Relaxed crystal structures

CeOCl (P4/nmm), relaxed in r2SCAN+U:
{"group": "P4/nmm", "origin": 2, "cell": {"a": 4.078, "c": 6.897}, "sites": [["Ce", "2c", 0.25, 0.25, 0.1738], ["O", "2a", 0.75, 0.25, 0], ["Cl", "2c", 0.25, 0.25, 0.6318]]}

Ce2UO6 (Immm), relaxed in r2SCAN+U:
{"group": "Immm", "cell": {"a": 3.965, "b": 11.314, "c": 5.449}, "sites": [["U", "2a", 0, 0, 0], ["Ce", "4g", 0, 0.3358, 0], ["O", "4j", 0.5, 0, 0.2356], ["O", "8l", 0, 0.1577, 0.2428]]}

Ce3U2O10 (R-3m), relaxed in r2SCAN+U:
{"group": "R-3m", "cell": {"a": 3.871, "c": 46.914}, "sites": [["Ce", "3a", 0, 0, 0], ["Ce", "6c", 0, 0, 0.3997], ["U", "6c", 0, 0, 0.2001], ["O", "6c", 0, 0, 0.0503], ["O", "6c", 0, 0, 0.1505], ["O", "6c", 0, 0, 0.2476], ["O", "6c", 0, 0, 0.3499], ["O", "6c", 0, 0, 0.4522]]}

Ce3U2O10 (C2/m), relaxed in r2SCAN+U:
{"group": "I2/m", "cell": {"a": 8.534, "b": 5.445, "c": 8.808, "beta": 92.41}, "sites": [["Ce", "2a", 0, 0, 0], ["U", "4i", 0.3998, 0, 0.1976], ["Ce", "4i", 0.8039, 0, 0.4003], ["O", "8j", 0.2133, 0.2479, 0.1045], ["O", "8j", 0.9143, 0.2587, 0.2047], ["O", "4h", 0.5, 0.2345, 0]]}

Ce2UO5 (R-3m), relaxed in r2SCAN+U:
{"group": "R-3m", "cell": {"a": 3.866, "c": 27.919}, "sites": [["U", "3a", 0, 0, 0], ["Ce", "6c", 0, 0, 0.2206], ["O", "3b", 0, 0, 0.5], ["O", "6c", 0, 0, 0.0879], ["O", "6c", 0, 0, 0.3059]]}

Ce4U3O12 (P-3m1), relaxed in r2SCAN+U:
{"group": "P-3m1", "cell": {"a": 3.863, "c": 21.808}, "sites": [["U", "1a", 0, 0, 0], ["U", "2d", "1/3", "2/3", 0.427], ["Ce", "2d", "1/3", "2/3", 0.1444], ["Ce", "2c", 0, 0, 0.2824], ["O", "2d", "1/3", "2/3", 0.0352], ["O", "2c", 0, 0, 0.1125], ["O", "2d", "2/3", "1/3", 0.2134], ["O", "2d", "1/3", "2/3", 0.3142], ["O", "2c", 0, 0, 0.3918], ["O", "2d", "2/3", "1/3", 0.4636]]}

Ce3Th2O10 (C2/m), relaxed in r2SCAN+U:
{"group": "I2/m", "cell": {"a": 8.703, "b": 5.507, "c": 8.711, "beta": 90.08}, "sites": [["Ce", "2a", 0, 0, 0], ["Th", "4i", 0.4011, 0, 0.2003], ["Ce", "4i", 0.7993, 0, 0.3983], ["O", "8j", 0.1979, 0.2498, 0.0969], ["O", "8j", 0.8974, 0.2473, 0.1997], ["O", "4h", 0.5, 0.2552, 0]]}

UN2 (Fm-3m), no spin, relaxed in r2SCAN+U:
{"group": "Fm-3m", "cell": {"a": 5.269}, "sites": [["U", "4a", 0, 0, 0], ["N", "8c", 0.25, 0.25, 0.25]]}

Ce3U2O8N2 (C2/m), relaxed in r2SCAN+U:
{"group": "C2/m", "cell": {"a": 30.525, "b": 3.891, "c": 6.794, "beta": 94.43}, "sites": [["Ce", "4i", 0.0507, 0, 0.3505], ["Ce", "4i", 0.2501, 0, 0.7554], ["Ce", "4i", 0.4491, 0, 0.1485], ["U", "4i", 0.1522, 0, 0.0506], ["U", "4i", 0.3474, 0, 0.4497], ["O", "4i", 0.0274, 0, 0.6732], ["O", "4i", 0.0823, 0, 0.0284], ["O", "4i", 0.1307, 0, 0.3842], ["O", "4i", 0.1718, 0, 0.719], ["O", "4i", 0.3302, 0, 0.7725], ["O", "4i", 0.3683, 0, 0.1298], ["O", "4i", 0.4157, 0, 0.4725], ["O", "4i", 0.4732, 0, 0.8237], ["N", "4i", 0.2206, 0, 0.0751], ["N", "4i", 0.2822, 0, 0.4302]]}

Ce2YbHfO6 (P21/c), relaxed in r2SCAN+U:
{"group": "P2_1/n", "cell": {"a": 5.769, "b": 5.993, "c": 8.28, "beta": 89.81}, "sites": [["Ce", "4e", 0.9868, 0.05, 0.2476], ["Yb", "2c", 0, 0.5, 0], ["Hf", "2b", 0.5, 0, 0], ["O", "4e", 0.1207, 0.4481, 0.2636], ["O", "4e", 0.6772, 0.2922, 0.067], ["O", "4e", 0.7045, 0.3185, 0.4418]]}

YbHfO3 (Pnma), no spin, relaxed in r2SCAN+U:
{"group": "Pnma", "cell": {"a": 5.761, "b": 7.961, "c": 5.538}, "sites": [["Yb", "4c", 0.0584, 0.25, 0.9826], ["Hf", "4b", 0, 0, 0.5], ["O", "4c", 0.4604, 0.25, 0.1115], ["O", "8d", 0.2988, 0.0588, 0.6972]]}

Ce2YbUO6 (P21/c), relaxed in r2SCAN+U:
{"group": "P2_1/n", "cell": {"a": 5.896, "b": 6.143, "c": 8.576, "beta": 90.02}, "sites": [["Ce", "4e", 0.9883, 0.049, 0.2562], ["Yb", "2c", 0, 0.5, 0], ["U", "2b", 0.5, 0, 0], ["O", "4e", 0.1378, 0.4286, 0.2506], ["O", "4e", 0.6775, 0.311, 0.0631], ["O", "4e", 0.696, 0.3117, 0.4229]]}

Ce3U2O10 (Immm), relaxed in r2SCAN+U:
{"group": "Immm", "cell": {"a": 4.01, "b": 18.827, "c": 5.442}, "sites": [["Ce", "2a", 0, 0, 0], ["U", "4g", 0, 0.2011, 0], ["Ce", "4g", 0, 0.4001, 0], ["O", "4j", 0.5, 0, 0.2512], ["O", "8l", 0, 0.1103, 0.2416], ["O", "8l", 0, 0.2929, 0.2575]]}
